Relaxed point defects in SrSeCaTe (P4/nmm)

Each is one defect in a periodic cell, named by the atoms that it adds and removes. Nearby atoms may have rearranged, and its site needn't be the most stable one. Unless it was free, the lattice is the bulk crystal's, which may come from another functional.

Se in place of one Ca atom (Ca11Se13Sr12Te12, charge -1, atomic moments summing to 0.6 μB), relaxed in r2SCAN+rVV10:
48
Lattice="-8.8986 4.4493 0 -8.8986 -8.8986 0 4.4493 0 12.5917" pbc="T T T"
Se -7.725 -7.777 1.358
Sr -5.582 -5.589 1.529
Sr -14.483 -5.534 1.544
Sr -10.002 -1.115 1.541
Sr -5.546 -1.119 1.517
Sr -9.975 -5.634 1.568
Se -12.217 -3.342 1.59
Se -7.778 -3.329 1.605
Se -3.321 -3.337 1.598
Sr -1.068 -1.038 1.581
Se -7.78 1.1 1.609
Se -3.381 1.11 1.562
Se -9.284 -7.792 4.215
Ca -3.435 -3.48 4.615
Ca -12.427 -3.286 4.592
Ca -7.669 -3.266 4.63
Ca -7.653 1.055 4.634
Ca -3.288 1.151 4.587
Te -5.665 -5.579 4.763
Te -9.997 -5.234 4.85
Te -9.995 -1.138 4.79
Te -5.456 -1.113 4.786
Te -5.548 3.298 4.765
Te -1.1 -1.439 4.876
Te -7.767 -7.81 7.845
Te -3.308 -3.36 7.844
Te -12.198 -3.347 7.772
Te -7.734 -3.315 7.85
Te -3.265 1.106 7.818
Ca -5.576 -5.603 7.937
Te -7.726 1.07 7.852
Ca -5.554 3.346 7.922
Ca -9.927 -5.584 8.028
Ca -9.979 -1.12 7.981
Ca -5.495 -1.118 8.004
Ca -1.037 -1.125 8.043
Se -9.987 -5.566 11.002
Se -5.551 -5.556 11.009
Sr -12.229 -3.347 10.982
Se -9.981 -1.11 10.986
Se -5.523 -1.12 11.019
Se -1.102 -1.136 11.024
Se -5.541 3.312 11.007
Sr -3.323 -3.366 11.092
Sr -7.768 -3.345 11.094
Sr -7.753 1.103 11.096
Sr -3.315 1.122 11.089
Sr 1.138 1.103 11.07

Se in place of one Ca atom (Ca11Se13Sr12Te12, charge -3, atomic moments summing to 0.6 μB), relaxed in r2SCAN+rVV10:
48
Lattice="-8.8986 4.4493 0 -8.8986 -8.8986 0 4.4493 0 12.5917" pbc="T T T"
Se -7.554 -7.778 1.179
Sr -5.549 -5.592 1.508
Sr -14.432 -5.53 1.533
Sr -5.52 -1.113 1.531
Se -3.398 1.1 1.527
Se -12.182 -3.334 1.574
Se -7.753 -3.326 1.603
Se -3.314 -3.335 1.587
Sr -9.987 -1.107 1.552
Se -7.756 1.107 1.603
Sr -9.868 -5.749 1.755
Sr -0.963 -0.929 1.756
Se -9.332 -7.823 4.068
Ca -3.483 -3.517 4.61
Ca -7.744 -3.28 4.637
Ca -12.44 -3.25 4.573
Ca -7.708 1.093 4.639
Ca -3.141 1.136 4.648
Te -5.731 -5.596 4.76
Te -10.006 -1.119 4.756
Te -5.497 -1.105 4.792
Te -5.521 3.267 4.754
Te -10.126 -5.05 4.921
Te -1.243 -1.634 4.955
Te -12.247 -3.309 7.762
Te -7.785 -7.824 7.851
Ca -9.947 -5.577 7.934
Ca -5.615 -5.606 7.944
Te -3.366 -3.389 7.895
Te -7.748 -3.296 7.877
Ca -9.998 -1.105 7.936
Te -7.725 1.072 7.874
Te -3.296 1.104 7.869
Ca -5.561 3.358 7.902
Ca -5.504 -1.12 7.998
Ca -1.07 -1.139 7.975
Se -9.963 -5.582 10.948
Sr -12.21 -3.343 10.913
Se -9.945 -1.086 10.94
Se -5.549 -5.566 11.044
Se -5.515 -1.116 11.026
Se -1.105 -1.144 11.015
Se -5.524 3.319 11.016
Sr -7.755 -3.363 11.111
Sr -3.325 -3.384 11.117
Sr -7.733 1.128 11.111
Sr -3.302 1.138 11.112
Sr 1.158 1.098 11.077

Te in place of one Sr atom (Ca12Se12Sr11Te13, charge -2), loosely relaxed in r2SCAN+rVV10:
48
Lattice="-8.8986 4.4493 0 -8.8986 -8.8986 0 4.4493 0 12.5917" pbc="T T T"
Sr -10.195 -5.631 1.322
Sr -5.598 -5.538 1.443
Sr -1.04 -1.215 1.441
Sr -5.47 -1.058 1.38
Sr -9.992 -1.145 1.457
Se -7.85 -7.734 1.574
Sr -14.586 -5.435 1.627
Se -3.32 -3.383 1.571
Se -12.276 -3.284 1.603
Se -7.797 -3.342 1.565
Se -7.764 1.062 1.65
Se -3.13 0.851 1.941
Ca -7.78 -3.346 4.544
Te -10.018 -5.552 4.647
Ca -12.238 -3.333 4.59
Ca -3.32 -3.345 4.567
Ca -7.758 1.079 4.624
Ca -7.803 -7.785 4.669
Te -5.563 -5.564 4.713
Te -10.004 -1.127 4.736
Te -5.553 -1.145 4.724
Te -1.069 -1.155 4.757
Ca -3.32 1.076 4.756
Te -5.55 3.328 4.834
Te -3.3 -3.357 7.732
Te -7.775 -7.787 7.835
Ca -9.969 -5.585 7.813
Te -12.231 -3.345 7.751
Te -7.764 -3.331 7.756
Te -7.739 1.06 7.795
Te -3.313 1.085 7.851
Ca -5.573 -5.583 7.961
Ca -5.514 -1.151 7.966
Ca -10.002 -1.137 7.969
Ca -1.041 -1.126 7.997
Ca -5.575 3.351 8.083
Se -10.189 -5.308 10.667
Se -5.418 -5.429 10.859
Se -1.125 -1.343 10.904
Sr -3.304 -3.358 11.022
Sr -12.397 -3.284 11.028
Se -9.968 -1.161 10.951
Se -5.523 -1.141 10.964
Se -5.403 3.167 10.997
Sr -7.774 -3.445 11.053
Sr -7.716 1.108 11.05
Sr -3.082 1.086 11.101
Te 0.356 1.871 12.112

Te in place of one Sr atom (Ca12Se12Sr11Te13, charge -4), loosely relaxed in r2SCAN+rVV10:
48
Lattice="-8.8986 4.4493 0 -8.8986 -8.8986 0 4.4493 0 12.5917" pbc="T T T"
Sr -14.257 -5.764 1.338
Sr -10.255 -5.752 1.333
Sr -5.338 -0.916 1.331
Sr -5.629 -5.572 1.413
Sr -9.964 -1.11 1.446
Sr -1.257 -0.991 1.351
Se -7.834 -7.784 1.539
Se -7.837 -3.375 1.577
Se -3.341 -3.369 1.563
Se -12.248 -3.315 1.566
Se -7.802 1.113 1.64
Se -3.198 1.059 2.46
Ca -7.797 -3.344 4.541
Ca -7.837 -7.808 4.556
Ca -12.248 -3.363 4.551
Ca -3.344 -3.323 4.552
Ca -7.756 1.106 4.576
Te -5.57 -5.564 4.672
Te -10.022 -1.115 4.73
Te -9.995 -5.511 4.784
Te -1.081 -1.191 4.775
Te -5.584 -1.146 4.773
Te -5.577 3.348 4.764
Ca -3.336 1.105 5.083
Te -7.789 -7.788 7.699
Te -3.349 -3.367 7.718
Te -12.263 -3.319 7.713
Te -7.783 -3.301 7.755
Te -7.741 1.058 7.778
Ca -5.62 -5.584 7.926
Ca -9.966 -5.549 8.039
Ca -10.031 -1.118 7.983
Ca -5.529 -1.14 8.017
Ca -1.047 -1.141 8.001
Te -3.293 1.081 8.039
Ca -5.592 3.368 8.052
Se -5.548 -5.427 10.809
Se -10.259 -5.061 10.835
Se -1.286 -1.547 10.814
Se -10.013 -1.107 10.945
Se -5.287 3.046 10.927
Sr -7.821 -3.382 11.034
Sr -12.51 -3.269 11.008
Se -5.575 -1.137 10.982
Sr -7.734 1.178 11.044
Sr -3.432 -3.416 11.057
Sr -2.795 1.135 11.179
Te 0.609 1.136 11.815

Te in place of one Sr atom (Ca12Se12Sr11Te13, charge -1, atomic moments summing to 0.6 μB), loosely relaxed in r2SCAN+rVV10:
48
Lattice="-8.8986 4.4493 0 -8.8986 -8.8986 0 4.4493 0 12.5917" pbc="T T T"
Sr -10.032 -5.577 1.405
Sr -1.06 -1.179 1.45
Sr -5.521 -1.096 1.431
Sr -5.564 -5.565 1.457
Sr -10.003 -1.143 1.481
Se -7.793 -7.78 1.581
Sr -14.529 -5.529 1.555
Se -12.255 -3.362 1.559
Se -3.323 -3.365 1.571
Se -7.774 -3.341 1.573
Se -7.785 1.07 1.639
Se -3.173 0.99 1.832
Ca -12.237 -3.345 4.59
Ca -7.771 -3.344 4.566
Ca -3.325 -3.343 4.581
Ca -7.775 1.09 4.623
Ca -7.787 -7.787 4.668
Te -10.01 -5.555 4.683
Te -5.55 -5.568 4.725
Te -10.008 -1.128 4.741
Te -5.553 -1.126 4.73
Te -1.092 -1.133 4.742
Ca -3.329 1.094 4.742
Te -5.557 3.326 4.789
Ca -9.954 -5.581 7.838
Te -12.213 -3.352 7.778
Te -7.755 -3.326 7.76
Te -3.304 -3.349 7.759
Te -7.748 1.076 7.794
Te -7.774 -7.782 7.852
Te -3.307 1.105 7.851
Ca -5.569 -5.586 7.977
Ca -9.999 -1.128 7.965
Ca -5.513 -1.129 7.953
Ca -1.047 -1.114 7.968
Ca -5.575 3.358 8.061
Se -10.122 -5.329 10.768
Se -5.478 -5.443 10.93
Se -1.127 -1.305 10.919
Sr -7.738 -3.352 11.023
Sr -3.313 -3.367 11.029
Sr -12.402 -3.279 11.043
Se -9.978 -1.149 10.958
Se -5.518 -1.123 10.972
Sr -7.72 1.12 11.048
Se -5.435 3.209 10.999
Sr -3.203 1.074 11.101
Te 0.265 1.58 11.892

Te in place of one Sr atom (Ca12Se12Sr11Te13, charge -3, atomic moments summing to 0.6 μB), loosely relaxed in r2SCAN+rVV10:
48
Lattice="-8.8986 4.4493 0 -8.8986 -8.8986 0 4.4493 0 12.5917" pbc="T T T"
Sr -14.349 -5.671 1.375
Sr -10.171 -5.69 1.36
Sr -5.609 -5.573 1.425
Sr -9.98 -1.125 1.445
Sr -1.165 -1.069 1.39
Sr -5.407 -0.986 1.356
Se -7.807 -7.796 1.554
Se -7.807 -3.357 1.567
Se -3.336 -3.362 1.553
Se -12.247 -3.328 1.557
Se -7.795 1.1 1.632
Se -3.16 1.025 2.323
Ca -7.795 -3.342 4.545
Ca -7.825 -7.801 4.616
Ca -12.25 -3.355 4.555
Ca -3.345 -3.331 4.555
Ca -7.769 1.099 4.586
Te -5.574 -5.566 4.685
Te -10.004 -5.527 4.75
Te -10.024 -1.119 4.718
Te -5.578 -1.138 4.748
Te -1.087 -1.174 4.762
Te -5.578 3.341 4.758
Ca -3.343 1.105 4.996
Te -3.354 -3.368 7.719
Te -12.273 -3.319 7.717
Te -7.813 -7.788 7.802
Te -7.789 -3.307 7.752
Te -7.758 1.062 7.769
Ca -5.623 -5.585 7.951
Ca -9.995 -5.542 7.983
Ca -10.033 -1.121 7.964
Ca -5.539 -1.137 7.995
Ca -1.073 -1.145 7.975
Te -3.32 1.091 7.976
Ca -5.603 3.364 8.052
Se -5.511 -5.426 10.849
Se -10.237 -5.181 10.81
Se -1.249 -1.443 10.817
Se -10.001 -1.122 10.942
Se -5.344 3.089 10.945
Sr -7.812 -3.401 11.021
Sr -3.386 -3.391 11.031
Sr -12.456 -3.283 11.007
Se -5.564 -1.13 10.972
Sr -7.742 1.157 11.026
Sr -2.965 1.114 11.146
Te 0.685 1.216 12.045

Te in place of one Ca atom (Ca11Se12Sr12Te13, charge -4), relaxed in r2SCAN+rVV10:
48
Lattice="-8.8986 4.4493 0 -8.8986 -8.8986 0 4.4493 0 12.5917" pbc="T T T"
Se -8.169 -7.766 0.914
Se -12.242 -3.316 1.525
Sr -10.05 -5.586 1.567
Se -7.828 -3.313 1.622
Se -3.357 -3.33 1.603
Sr -10.082 -1.122 1.554
Sr -5.573 -1.111 1.587
Sr -1.105 -1.065 1.553
Se -7.837 1.083 1.615
Se -3.399 1.105 1.625
Sr -5.77 -5.715 1.724
Sr -14.676 -5.403 1.723
Te -6.837 -7.768 3.883
Ca -12.705 -3.359 4.556
Ca -7.821 -3.395 4.648
Ca -3.163 -3.171 4.641
Ca -3.11 0.989 4.648
Ca -7.789 1.064 4.661
Te -10.182 -5.4 4.78
Te -10.043 -1.142 4.778
Te -5.565 -1.13 4.79
Te -0.969 -1.12 4.836
Te -5.321 -5.047 4.996
Te -5.369 2.796 4.968
Te -12.285 -3.341 7.654
Te -7.763 -7.789 7.916
Ca -9.984 -5.608 7.885
Te -7.828 -3.292 7.865
Te -3.282 -3.282 7.944
Te -7.805 1.045 7.891
Te -3.284 1.059 7.935
Ca -5.594 3.301 7.938
Ca -5.594 -5.532 7.957
Ca -10.065 -1.111 7.957
Ca -5.539 -1.119 7.957
Ca -1.039 -1.089 7.981
Sr -12.247 -3.351 10.762
Se -5.616 -5.475 10.943
Se -5.62 3.247 10.941
Se -10.025 -5.566 10.991
Se -10.045 -1.111 10.994
Se -5.573 -1.113 11.019
Sr -3.352 -3.352 11.141
Sr -7.845 -3.339 11.097
Se -1.115 -1.121 11.074
Sr -7.826 1.086 11.128
Sr -3.33 1.128 11.134
Sr 1.134 1.137 11.137

Te in place of one Ca atom (Ca11Se12Sr12Te13, charge -1, atomic moments summing to 0.6 μB), loosely relaxed in r2SCAN+rVV10:
48
Lattice="-8.8986 4.4493 0 -8.8986 -8.8986 0 4.4493 0 12.5917" pbc="T T T"
Se -7.719 -7.769 1.345
Sr -5.581 -5.571 1.524
Sr -14.475 -5.529 1.536
Sr -10.005 -1.106 1.533
Sr -5.541 -1.112 1.511
Sr -9.988 -5.601 1.579
Se -12.231 -3.321 1.595
Se -7.775 -3.314 1.605
Se -3.333 -3.34 1.597
Sr -1.084 -1.049 1.587
Se -7.773 1.107 1.596
Se -3.375 1.127 1.583
Te -9.097 -7.792 4.258
Ca -3.466 -3.511 4.618
Ca -12.464 -3.25 4.604
Ca -7.67 -3.222 4.637
Ca -7.64 1.034 4.632
Ca -3.305 1.196 4.574
Te -5.717 -5.573 4.771
Te -10.017 -1.131 4.794
Te -5.428 -1.101 4.779
Te -5.582 3.327 4.765
Te -10.029 -5.104 4.853
Te -1.125 -1.561 4.87
Te -3.316 -3.366 7.843
Te -12.22 -3.331 7.78
Te -3.258 1.118 7.79
Te -7.765 -7.801 7.91
Te -7.731 -3.294 7.86
Te -7.72 1.067 7.855
Ca -5.562 3.355 7.932
Ca -9.932 -5.56 8.013
Ca -5.592 -5.591 7.96
Ca -9.988 -1.12 7.981
Ca -5.486 -1.11 8.006
Ca -1.037 -1.125 8.017
Se -9.991 -5.552 11.005
Se -5.552 -5.543 11.031
Sr -12.243 -3.34 10.973
Se -9.988 -1.112 10.988
Se -5.52 -1.112 11.014
Se -1.098 -1.133 11.02
Se -5.539 3.307 11.017
Sr -3.322 -3.357 11.091
Sr -7.768 -3.336 11.103
Sr -7.758 1.105 11.097
Sr -3.305 1.125 11.074
Sr 1.14 1.112 11.106

Sr in place of one Se atom (Ca12Se11Sr13Te12, charge +2), loosely relaxed in r2SCAN+rVV10:
48
Lattice="-8.8986 4.4493 0 -8.8986 -8.8986 0 4.4493 0 12.5917" pbc="T T T"
Sr -5.478 -5.399 1.28
Sr -14.316 -5.752 1.382
Sr -10.156 -5.324 1.356
Sr -1.214 -1.331 1.364
Sr -10.014 -1.109 1.432
Se -12.365 -3.294 1.525
Se -7.807 -3.341 1.543
Se -3.354 -3.349 1.541
Sr -5.583 -1.135 1.496
Se -7.763 1.115 1.559
Se -3.203 1.083 1.718
Sr -7.847 -7.768 2.729
Te -5.685 -5.664 4.603
Te -9.924 -5.65 4.641
Ca -12.236 -3.336 4.56
Ca -7.792 -3.308 4.558
Ca -3.351 -3.339 4.571
Ca -7.789 1.09 4.559
Ca -3.355 1.118 4.644
Te -5.67 3.451 4.648
Te -10.044 -1.108 4.677
Te -5.548 -1.112 4.729
Te -1.002 -1.006 4.658
Ca -7.797 -7.76 5.594
Te -7.793 -3.36 7.718
Te -12.269 -3.338 7.746
Te -3.337 -3.331 7.721
Te -7.788 1.133 7.716
Te -3.308 1.115 7.771
Ca -10.009 -1.116 7.867
Ca -5.575 -1.109 7.921
Ca -10.039 -5.52 8.013
Ca -5.543 -5.525 7.987
Ca -1.129 -1.143 8.019
Ca -5.539 3.3 7.979
Te -7.786 -7.791 8.33
Se -10.012 -1.095 10.847
Se -5.575 -5.528 10.942
Se -5.566 -1.12 10.934
Sr -7.782 1.099 10.946
Se -5.54 3.286 10.944
Se -9.987 -5.588 10.968
Sr -7.823 -3.318 10.954
Sr -3.341 -3.332 10.996
Se -1.097 -1.132 11.012
Sr -3.31 1.087 11.029
Sr -12.23 -3.342 11.072
Sr 1.182 1.067 11.342

Sr in place of one Se atom (Ca12Se11Sr13Te12, charge +4), loosely relaxed in r2SCAN+rVV10:
48
Lattice="-8.8986 4.4493 0 -8.8986 -8.8986 0 4.4493 0 12.5917" pbc="T T T"
Sr -5.6 -5.382 1.383
Sr -10.323 -4.966 1.365
Sr -1.328 -1.653 1.374
Sr -14.237 -5.839 1.488
Se -12.558 -3.207 1.544
Sr -5.604 -1.165 1.512
Sr -10.038 -1.091 1.454
Se -3.477 -3.447 1.583
Se -7.847 -3.325 1.564
Se -7.731 1.132 1.584
Se -2.934 1.094 1.711
Sr -8.935 -7.742 2.554
Te -9.915 -5.624 4.643
Te -5.669 -5.6 4.63
Ca -3.372 -3.371 4.636
Ca -12.274 -3.275 4.554
Ca -7.779 -3.277 4.605
Te -0.967 -1.018 4.64
Ca -7.749 1.07 4.602
Te -10.028 -1.099 4.682
Te -5.516 -1.11 4.732
Ca -3.36 1.099 4.748
Te -5.566 3.364 4.673
Ca -7.546 -7.816 5.418
Te -12.237 -3.359 7.654
Te -7.779 -3.356 7.756
Te -3.309 -3.318 7.757
Te -7.772 1.128 7.75
Te -3.279 1.111 7.825
Ca -10 -1.105 7.871
Ca -5.552 -1.109 7.943
Ca -9.991 -5.552 8.03
Ca -5.515 -5.505 7.992
Ca -5.517 3.277 8.01
Ca -1.092 -1.125 8.054
Te -7.748 -7.776 8.22
Sr -12.216 -3.353 10.759
Se -10.081 -1.135 10.931
Sr -7.847 -3.284 10.967
Sr -3.331 -3.297 10.998
Se -5.575 -1.111 10.976
Se -1.06 -1.119 11.048
Sr -7.823 1.062 10.966
Se -5.498 -5.586 11.065
Se -10.011 -5.544 11.074
Sr -3.284 1.072 11.051
Se -5.481 3.33 11.051
Sr 1.196 1.071 11.274

Sr in place of one Se atom (Ca12Se11Sr13Te12, charge +3, atomic moments summing to 0.2 μB), loosely relaxed in r2SCAN+rVV10:
48
Lattice="-8.8986 4.4493 0 -8.8986 -8.8986 0 4.4493 0 12.5917" pbc="T T T"
Sr -5.456 -5.355 1.276
Sr -14.261 -5.816 1.399
Sr -10.218 -5.25 1.369
Sr -1.23 -1.376 1.382
Sr -10.009 -1.111 1.422
Se -7.814 -3.374 1.532
Se -12.433 -3.28 1.518
Se -3.353 -3.35 1.546
Sr -5.594 -1.144 1.502
Se -7.754 1.139 1.555
Se -3.129 1.074 1.727
Sr -7.854 -7.76 2.778
Ca -12.244 -3.327 4.542
Te -9.901 -5.666 4.616
Te -5.719 -5.688 4.562
Ca -7.793 -3.301 4.555
Ca -3.355 -3.341 4.579
Te -0.971 -0.986 4.635
Ca -7.788 1.082 4.562
Te -5.698 3.473 4.616
Te -10.048 -1.108 4.66
Te -5.544 -1.11 4.726
Ca -3.348 1.112 4.66
Ca -7.793 -7.766 5.642
Te -7.792 -3.369 7.712
Te -12.266 -3.345 7.701
Te -3.336 -3.334 7.716
Te -7.784 1.136 7.714
Te -3.308 1.12 7.773
Ca -10.004 -1.112 7.851
Ca -5.573 -1.111 7.918
Ca -10.036 -5.525 8.027
Ca -5.541 -5.525 8.002
Ca -1.13 -1.143 8.039
Ca -5.542 3.3 7.997
Te -7.79 -7.78 8.361
Sr -12.23 -3.335 10.949
Sr -7.82 -3.316 10.948
Se -10.028 -1.108 10.855
Se -5.571 -1.117 10.934
Sr -7.779 1.1 10.938
Se -10.011 -5.563 11.003
Se -5.554 -5.554 10.98
Sr -3.345 -3.323 10.983
Se -1.095 -1.137 11.028
Sr -3.308 1.079 11.024
Se -5.515 3.308 10.98
Sr 1.177 1.054 11.35

Sr in place of one Se atom (Ca12Se11Sr13Te12, charge +1, atomic moments summing to 0.3 μB), loosely relaxed in r2SCAN+rVV10:
48
Lattice="-8.8986 4.4493 0 -8.8986 -8.8986 0 4.4493 0 12.5917" pbc="T T T"
Sr -5.461 -5.421 1.291
Sr -14.33 -5.706 1.378
Sr -10.158 -5.365 1.352
Sr -1.207 -1.279 1.374
Sr -10.017 -1.114 1.433
Se -12.306 -3.293 1.537
Se -7.801 -3.342 1.541
Se -3.343 -3.342 1.544
Sr -5.578 -1.132 1.497
Se -7.773 1.107 1.557
Se -3.287 1.082 1.714
Sr -7.827 -7.771 2.683
Ca -12.229 -3.339 4.544
Ca -7.795 -3.318 4.537
Ca -7.787 1.099 4.54
Te -5.668 -5.657 4.622
Ca -3.348 -3.336 4.56
Ca -3.365 1.118 4.628
Te -9.935 -5.65 4.656
Te -10.037 -1.105 4.688
Te -5.556 -1.119 4.74
Te -1.02 -1.013 4.679
Te -5.66 3.447 4.66
Ca -7.799 -7.768 5.552
Te -7.793 -3.358 7.726
Te -3.338 -3.33 7.728
Te -7.784 1.128 7.722
Te -12.26 -3.339 7.756
Te -3.313 1.11 7.776
Ca -10.012 -1.115 7.871
Ca -5.573 -1.112 7.921
Ca -10.041 -5.527 8.005
Ca -5.539 -5.532 7.978
Ca -1.13 -1.142 8.013
Ca -5.535 3.306 7.974
Te -7.782 -7.795 8.306
Se -10.01 -1.089 10.842
Se -9.988 -5.594 10.947
Se -5.578 -5.518 10.92
Se -5.567 -1.117 10.922
Se -5.543 3.278 10.933
Sr -7.826 -3.323 10.997
Sr -3.343 -3.333 11.015
Se -1.099 -1.132 10.999
Sr -7.783 1.102 10.974
Sr -3.312 1.088 11.047
Sr -12.237 -3.34 11.122
Sr 1.186 1.077 11.344

Sr in place of one Te atom (Ca12Se12Sr13Te11, charge +2), relaxed in r2SCAN+rVV10:
48
Lattice="-8.8986 4.4493 0 -8.8986 -8.8986 0 4.4493 0 12.5917" pbc="T T T"
Se -7.793 -7.777 1.22
Sr -14.434 -5.601 1.485
Sr -10.047 -5.524 1.505
Sr -5.544 -5.521 1.486
Sr -10 -1.11 1.542
Sr -1.146 -1.143 1.509
Se -12.26 -3.334 1.636
Sr -5.563 -1.107 1.59
Se -3.32 1.117 1.625
Se -7.792 -3.347 1.661
Se -3.337 -3.341 1.672
Se -7.785 1.129 1.661
Ca -7.793 -7.788 3.832
Ca -12.222 -3.346 4.594
Ca -7.787 -3.313 4.64
Ca -7.788 1.093 4.641
Ca -3.351 1.12 4.638
Ca -3.337 -3.331 4.655
Te -10.036 -1.109 4.803
Te -5.539 -1.108 4.841
Te -9.916 -5.662 4.869
Te -5.681 -5.663 4.855
Te -0.999 -1.004 4.884
Te -5.656 3.429 4.86
Sr -7.748 -7.818 6.769
Te -12.418 -3.3 7.741
Te -7.813 -3.353 7.838
Te -3.326 -3.328 7.847
Te -7.755 1.136 7.848
Te -3.154 1.061 7.86
Ca -10.011 -1.106 7.984
Ca -5.546 -1.104 8.027
Ca -10.16 -5.365 8.115
Ca -5.395 3.105 8.147
Ca -5.493 -5.369 8.157
Ca -1.167 -1.276 8.213
Sr -12.269 -3.308 10.921
Se -10.028 -5.539 11.009
Se -5.579 -5.522 11.036
Se -10.018 -1.095 10.973
Se -5.552 -1.109 11.02
Sr 1.113 1.113 11.011
Se -5.542 3.304 11.033
Sr -7.806 -3.309 11.108
Se -1.105 -1.133 11.104
Sr -7.774 1.101 11.129
Sr -3.341 -3.329 11.162
Sr -3.311 1.094 11.16

Sr in place of one Te atom (Ca12Se12Sr13Te11, charge +4), loosely relaxed in r2SCAN+rVV10:
48
Lattice="-8.8986 4.4493 0 -8.8986 -8.8986 0 4.4493 0 12.5917" pbc="T T T"
Se -7.805 -7.789 1.195
Sr -14.453 -5.582 1.478
Sr -10.044 -5.493 1.509
Sr -5.545 -5.521 1.467
Sr -1.135 -1.169 1.506
Sr -10.009 -1.112 1.546
Se -12.272 -3.34 1.632
Sr -5.575 -1.125 1.613
Se -7.793 -3.351 1.652
Se -3.339 -3.337 1.679
Se -7.782 1.131 1.653
Se -3.318 1.125 1.723
Ca -7.825 -7.77 3.804
Ca -12.239 -3.34 4.559
Ca -7.792 -3.291 4.626
Ca -3.335 -3.328 4.633
Ca -7.783 1.072 4.624
Ca -3.332 1.109 4.675
Te -10.055 -1.114 4.823
Te -9.888 -5.673 4.918
Te -5.741 -5.69 4.896
Te -5.523 -1.104 4.874
Te -0.926 -0.971 4.948
Te -5.684 3.442 4.887
Sr -7.609 -7.867 6.79
Te -12.664 -3.279 7.714
Te -7.859 -3.367 7.834
Te -3.321 -3.322 7.817
Te -7.716 1.173 7.846
Te -2.949 1.024 7.877
Ca -10.308 -5.196 8.049
Ca -10.019 -1.081 7.98
Ca -5.536 -1.113 8.04
Ca -5.47 -5.219 8.127
Ca -5.24 2.917 8.097
Ca -1.186 -1.402 8.193
Se -9.979 -5.586 10.917
Sr -12.282 -3.295 10.892
Se -10.035 -1.09 10.94
Se -5.594 3.346 10.941
Se -5.646 -5.56 10.974
Se -5.541 -1.109 11.002
Sr -7.821 -3.292 11.116
Se -1.051 -1.099 11.061
Sr -7.771 1.082 11.142
Sr -3.342 -3.326 11.162
Sr -3.305 1.087 11.168
Sr 1.115 1.107 11.316

Sr in place of one Te atom (Ca12Se12Sr13Te11, charge +3, atomic moments summing to 0.2 μB), loosely relaxed in r2SCAN+rVV10:
48
Lattice="-8.8986 4.4493 0 -8.8986 -8.8986 0 4.4493 0 12.5917" pbc="T T T"
Se -7.793 -7.783 1.199
Sr -14.438 -5.597 1.478
Sr -10.043 -5.513 1.503
Sr -5.541 -5.518 1.477
Sr -1.143 -1.151 1.505
Sr -10 -1.111 1.547
Se -12.263 -3.338 1.64
Sr -5.568 -1.114 1.6
Se -3.319 1.121 1.648
Se -7.791 -3.351 1.662
Se -3.336 -3.339 1.679
Se -7.784 1.134 1.663
Ca -7.788 -7.792 3.802
Ca -12.227 -3.342 4.579
Ca -7.786 -3.304 4.634
Ca -3.336 -3.332 4.648
Ca -7.786 1.084 4.637
Ca -3.347 1.114 4.643
Te -10.042 -1.112 4.817
Te -9.895 -5.677 4.895
Te -5.709 -5.681 4.881
Te -5.534 -1.107 4.856
Te -0.969 -0.988 4.916
Te -5.671 3.44 4.884
Sr -7.753 -7.816 6.735
Te -12.498 -3.286 7.726
Te -7.831 -3.37 7.838
Te -3.327 -3.327 7.839
Te -3.078 1.046 7.865
Te -7.741 1.158 7.853
Ca -10.014 -1.097 7.986
Ca -5.542 -1.106 8.036
Ca -10.228 -5.295 8.1
Ca -5.481 -5.32 8.147
Ca -5.333 3.042 8.128
Ca -1.182 -1.332 8.216
Sr -12.267 -3.299 10.904
Se -10.008 -5.558 10.975
Se -5.602 -5.537 11.012
Se -10.02 -1.09 10.96
Se -5.547 -1.11 11.014
Se -5.558 3.321 10.998
Sr -7.81 -3.3 11.117
Se -1.086 -1.122 11.091
Sr -7.771 1.092 11.139
Sr 1.115 1.108 11.107
Sr -3.341 -3.329 11.169
Sr -3.31 1.091 11.168

Ca in place of one Se atom (Ca13Se11Sr12Te12, charge +2), loosely relaxed in r2SCAN+rVV10:
48
Lattice="-8.8986 4.4493 0 -8.8986 -8.8986 0 4.4493 0 12.5917" pbc="T T T"
Sr -10.207 -5.069 1.308
Sr -1.292 -1.611 1.315
Sr -14.477 -5.565 1.505
Sr -5.716 -5.569 1.459
Sr -10.047 -1.11 1.471
Sr -5.558 -1.137 1.498
Se -3.49 -3.472 1.565
Se -7.805 -3.264 1.561
Se -12.408 -3.223 1.565
Se -7.74 1.073 1.574
Se -3.055 1.119 1.675
Ca -9.115 -7.785 2.55
Te -9.875 -5.637 4.632
Ca -12.196 -3.32 4.614
Ca -7.742 -3.299 4.589
Ca -3.3 -3.341 4.614
Te -0.956 -1.044 4.638
Ca -7.722 1.07 4.588
Te -5.516 -5.531 4.75
Te -9.988 -1.105 4.716
Te -5.492 -1.117 4.733
Ca -3.319 1.09 4.703
Te -5.481 3.31 4.756
Ca -7.455 -7.785 5.233
Te -7.771 1.108 7.746
Te -12.234 -3.357 7.792
Te -7.781 -3.34 7.753
Te -3.288 -3.303 7.763
Te -3.269 1.099 7.814
Ca -10.012 -1.12 7.918
Ca -5.546 -1.11 7.945
Ca -9.987 -5.55 8.009
Ca -5.51 -5.503 7.987
Ca -1.066 -1.121 7.999
Ca -5.517 3.279 8.002
Te -7.744 -7.785 8.091
Se -10.077 -1.12 10.941
Se -10 -5.57 11.027
Se -5.573 -5.506 10.95
Sr -7.857 -3.284 10.98
Sr -3.326 -3.296 11.011
Se -5.574 -1.109 10.968
Se -1.066 -1.11 11.011
Sr -7.846 1.046 10.975
Sr -3.295 1.076 11.047
Se -5.563 3.271 10.964
Sr -12.265 -3.356 11.075
Sr 1.164 1.112 11.207
